Relaxed crystal structures

Ag16Hg7PdGe8S32 (P1), relaxed in r2SCANh:
{"group": "P1", "cell": {"a": 13.18, "b": 13.909, "c": 12.535, "alpha": 56.16, "beta": 122.67, "gamma": 90.6}, "sites": [["Ag", "1a", 0.0405, 0.0533, 0.044], ["Ag", "1a", 0.5078, 0.0799, -0.0026], ["Ag", "1a", -0.0046, 0.5679, 0.005], ["Ag", "1a", 0.5002, 0.5544, 0.0178], ["Ag", "1a", 0.0029, 0.1645, 0.5045], ["Ag", "1a", 0.4902, 0.1686, 0.4826], ["Ag", "1a", -0.0115, 0.6705, 0.4988], ["Ag", "1a", 0.4937, 0.6717, 0.5046], ["Ag", "1a", 0.0971, 0.7726, 0.7595], ["Ag", "1a", 0.6133, 0.7723, 0.7515], ["Ag", "1a", 0.1415, 0.2417, 0.8064], ["Ag", "1a", 0.6302, 0.264, 0.7756], ["Ag", "1a", 0.1149, 0.2081, 0.2579], ["Ag", "1a", 0.6019, 0.2083, 0.265], ["Ag", "1a", 0.1174, 0.7048, 0.2566], ["Ag", "1a", 0.6077, 0.7041, 0.2486], ["Pd", "1a", 0.3216, -0.0039, 0.2228], ["Hg", "1a", 0.8554, 0.0291, 0.2383], ["Hg", "1a", 0.3618, 0.5153, 0.2509], ["Hg", "1a", 0.8667, 0.5192, 0.2559], ["Hg", "1a", 0.3653, 0.9597, 0.7476], ["Hg", "1a", 0.8521, 0.9704, 0.7372], ["Hg", "1a", 0.3508, 0.4628, 0.7498], ["Hg", "1a", 0.8565, 0.4664, 0.7393], ["Ge", "1a", 0.247, 0.8244, 0.5192], ["Ge", "1a", 0.7236, 0.8431, 0.4844], ["Ge", "1a", 0.2469, 0.3297, 0.5105], ["Ge", "1a", 0.75, 0.3273, 0.5131], ["Ge", "1a", 0.2419, 0.399, 1.005], ["Ge", "1a", 0.7418, 0.4007, 1.003], ["Ge", "1a", 0.2509, 0.8902, 0.0099], ["Ge", "1a", 0.7492, 0.8984, 1.006], ["S", "1a", 0.0758, 0.8323, 0.5116], ["S", "1a", 0.5437, 0.8609, 0.4682], ["S", "1a", 0.0862, 0.325, 0.5255], ["S", "1a", 0.5829, 0.3226, 0.5151], ["S", "1a", 0.0719, 0.4039, 1.0025], ["S", "1a", 0.5778, 0.3928, 1.0108], ["S", "1a", 0.0786, 0.9019, 1.0029], ["S", "1a", 0.5829, 0.903, 1.0095], ["S", "1a", 0.2102, 0.013, 0.3087], ["S", "1a", 0.6822, 0.0309, 0.2721], ["S", "1a", 0.1829, 0.5184, 0.2778], ["S", "1a", 0.688, 0.5161, 0.2828], ["S", "1a", 0.1849, 0.9362, 0.7766], ["S", "1a", 0.6784, 0.942, 0.7714], ["S", "1a", 0.1705, 0.4427, 0.7686], ["S", "1a", 0.6779, 0.446, 0.7697], ["S", "1a", 0.3311, 0.0279, 0.0299], ["S", "1a", 0.8211, 0.0447, 1.0088], ["S", "1a", 0.2955, 0.5553, 0.9949], ["S", "1a", 0.7999, 0.5519, 1.0022], ["S", "1a", 0.3064, 0.1831, 0.5072], ["S", "1a", 0.8065, 0.1854, 0.5013], ["S", "1a", 0.3003, 0.6819, 0.5075], ["S", "1a", 0.7894, 0.692, 0.491], ["S", "1a", 0.4204, 0.7806, 0.7515], ["S", "1a", 0.8903, 0.7947, 0.7256], ["S", "1a", 0.4177, 0.2988, 0.7324], ["S", "1a", 0.9195, 0.286, 0.7461], ["S", "1a", 0.3954, 0.2058, 0.2204], ["S", "1a", 0.9127, 0.2115, 0.2327], ["S", "1a", 0.4142, 0.6995, 0.2432], ["S", "1a", 0.9158, 0.708, 0.2371]]}

Ag16Hg8PdGe8S31 (P1), relaxed in r2SCANh:
{"group": "P1", "cell": {"a": 13.34, "b": 13.81, "c": 10.369, "alpha": 89.86, "beta": 129.86, "gamma": 89.97}, "sites": [["Ag", "1a", 0, 0.0753, 0], ["Ag", "1a", 0.4745, 0.0771, -0.028], ["Ag", "1a", -0.0199, 0.5862, -0.0417], ["Ag", "1a", 0.4821, 0.5738, -0.042], ["Ag", "1a", -0.0181, 0.4394, 0.4529], ["Ag", "1a", 0.4801, 0.422, 0.4485], ["Ag", "1a", -0.0099, 0.9285, 0.4612], ["Ag", "1a", 0.489, 0.9525, 0.4808], ["Ag", "1a", 0.1163, 0.1618, 0.7261], ["Ag", "1a", 0.5309, 0.2151, 0.65], ["Ag", "1a", 0.101, 0.6662, 0.7198], ["Ag", "1a", 0.5929, 0.6691, 0.7011], ["Ag", "1a", 0.0977, 0.3408, 0.2057], ["Ag", "1a", 0.5846, 0.3535, 0.2035], ["Ag", "1a", 0.0958, 0.8507, 0.2084], ["Ag", "1a", 0.5833, 0.8455, 0.195], ["Hg", "1a", 0.4305, 0.1306, 0.3203], ["Hg", "1a", 0.8364, 0.17, 0.1685], ["Hg", "1a", 0.3473, 0.6683, 0.1972], ["Hg", "1a", 0.8412, 0.6661, 0.1963], ["Hg", "1a", 0.328, 0.3583, 0.6863], ["Hg", "1a", 0.864, 0.3421, 0.6876], ["Hg", "1a", 0.3417, 0.8477, 0.6945], ["Hg", "1a", 0.8408, 0.8536, 0.6807], ["Ge", "1a", 0.2194, 0.1004, 0.4542], ["Ge", "1a", 0.7314, 0.0954, 0.4409], ["Ge", "1a", 0.2285, 0.6003, 0.4529], ["Ge", "1a", 0.727, 0.5977, 0.4537], ["Ge", "1a", 0.2319, 0.413, 0.965], ["Ge", "1a", 0.7279, 0.4189, 0.9495], ["Ge", "1a", 0.2322, 0.9209, 0.9649], ["Ge", "1a", 0.724, 0.9188, 0.9447], ["S", "1a", 0.0485, 0.1014, 0.4449], ["Pd", "1a", 0.6808, 0.0987, 0.6162], ["S", "1a", 0.0649, 0.6059, 0.4587], ["S", "1a", 0.5621, 0.5935, 0.4552], ["S", "1a", 0.0617, 0.4194, 0.9571], ["S", "1a", 0.5621, 0.409, 0.9495], ["S", "1a", 0.0586, 0.9127, 0.9501], ["S", "1a", 0.5608, 0.9182, 0.9504], ["S", "1a", 0.1869, 0.1724, 0.2409], ["S", "1a", 0.6684, 0.177, 0.2186], ["S", "1a", 0.1687, 0.6757, 0.224], ["S", "1a", 0.6639, 0.6721, 0.2207], ["S", "1a", 0.1599, 0.3433, 0.7241], ["S", "1a", 0.6823, 0.3465, 0.7258], ["S", "1a", 0.1734, 0.8436, 0.7364], ["S", "1a", 0.6662, 0.8436, 0.7163], ["S", "1a", 0.2939, 0.0723, 0.9891], ["S", "1a", 0.7695, 0.0705, 0.9165], ["S", "1a", 0.2903, 0.5633, 0.9571], ["S", "1a", 0.7842, 0.5702, 0.9489], ["S", "1a", 0.2851, 0.45, 0.4462], ["S", "1a", 0.784, 0.4487, 0.4411], ["S", "1a", 0.2823, 0.9505, 0.4525], ["S", "1a", 0.7835, 0.9449, 0.4308], ["S", "1a", 0.38, 0.1719, 0.6947], ["S", "1a", 0.8999, 0.1623, 0.6911], ["S", "1a", 0.3983, 0.6708, 0.6881], ["S", "1a", 0.8951, 0.6728, 0.6827], ["S", "1a", 0.392, 0.3283, 0.1846], ["S", "1a", 0.8985, 0.3465, 0.1844], ["S", "1a", 0.3995, 0.848, 0.2017], ["S", "1a", 0.8934, 0.8462, 0.1777]]}

Ag16Hg7PdGe8S32 (P1), relaxed in r2SCANh:
{"group": "P1", "cell": {"a": 13.195, "b": 13.699, "c": 10.319, "alpha": 90.36, "beta": 128.31, "gamma": 88.66}, "sites": [["Ag", "1a", 0, 0.0753, 0], ["Ag", "1a", 0.4727, 0.1018, 0.0141], ["Ag", "1a", -0.0117, 0.5922, -0.0174], ["Ag", "1a", 0.4988, 0.5699, 0.0015], ["Ag", "1a", -0.0169, 0.4251, 0.4569], ["Ag", "1a", 0.4879, 0.4188, 0.4458], ["Ag", "1a", -0.0127, 0.9373, 0.4781], ["Ag", "1a", 0.5545, 0.9759, 0.5722], ["Ag", "1a", 0.1315, 0.1777, 0.7657], ["Ag", "1a", 0.6037, 0.1689, 0.729], ["Ag", "1a", 0.1003, 0.6719, 0.7322], ["Ag", "1a", 0.607, 0.6595, 0.733], ["Ag", "1a", 0.1181, 0.3375, 0.2153], ["Ag", "1a", 0.5898, 0.3583, 0.2445], ["Ag", "1a", 0.1046, 0.8649, 0.2365], ["Ag", "1a", 0.5834, 0.8634, 0.231], ["Pd", "1a", 0.307, 0.0117, 0.2561], ["Hg", "1a", 0.8594, 0.1638, 0.233], ["Hg", "1a", 0.3483, 0.6615, 0.2275], ["Hg", "1a", 0.8496, 0.663, 0.2264], ["Hg", "1a", 0.3612, 0.3546, 0.7193], ["Hg", "1a", 0.8583, 0.3468, 0.7175], ["Hg", "1a", 0.3914, 0.8259, 0.7693], ["Hg", "1a", 0.8303, 0.8495, 0.6882], ["Ge", "1a", 0.2436, 0.0994, 0.4936], ["Ge", "1a", 0.7393, 0.1074, 0.4873], ["Ge", "1a", 0.2286, 0.5936, 0.4691], ["Ge", "1a", 0.7305, 0.598, 0.4694], ["Ge", "1a", 0.2372, 0.4205, 0.9739], ["Ge", "1a", 0.7406, 0.4137, 0.9755], ["Ge", "1a", 0.2173, 0.9138, 0.9546], ["Ge", "1a", 0.7385, 0.9198, 0.9889], ["S", "1a", 0.0791, 0.104, 0.4997], ["S", "1a", 0.5622, 0.1278, 0.4574], ["S", "1a", 0.067, 0.5975, 0.481], ["S", "1a", 0.5655, 0.5956, 0.476], ["S", "1a", 0.0636, 0.4246, 0.9645], ["S", "1a", 0.5783, 0.4043, 0.9867], ["S", "1a", 0.0492, 0.8988, 0.9526], ["S", "1a", 0.5638, 0.932, 0.9804], ["S", "1a", 0.2042, 0.1547, 0.2637], ["S", "1a", 0.6834, 0.1807, 0.2575], ["S", "1a", 0.1687, 0.6787, 0.2483], ["S", "1a", 0.6656, 0.6808, 0.2429], ["S", "1a", 0.1768, 0.3524, 0.739], ["S", "1a", 0.6758, 0.3455, 0.7408], ["S", "1a", 0.1802, 0.8437, 0.7365], ["S", "1a", 0.6762, 0.8386, 0.7632], ["S", "1a", 0.2841, 0.0667, 0.0168], ["S", "1a", 0.7956, 0.0688, 0.9788], ["S", "1a", 0.2934, 0.5747, 0.9746], ["S", "1a", 0.7951, 0.5673, 0.9801], ["S", "1a", 0.2933, 0.4439, 0.4617], ["S", "1a", 0.7912, 0.4473, 0.4622], ["S", "1a", 0.3065, 0.9499, 0.4732], ["S", "1a", 0.7858, 0.953, 0.4612], ["S", "1a", 0.4088, 0.1675, 0.7256], ["S", "1a", 0.9152, 0.1673, 0.7197], ["S", "1a", 0.4036, 0.6542, 0.7061], ["S", "1a", 0.8935, 0.6705, 0.6967], ["S", "1a", 0.3813, 0.3263, 0.1809], ["S", "1a", 0.915, 0.3372, 0.1968], ["S", "1a", 0.3828, 0.8581, 0.2088], ["S", "1a", 0.9039, 0.8434, 0.2137]]}
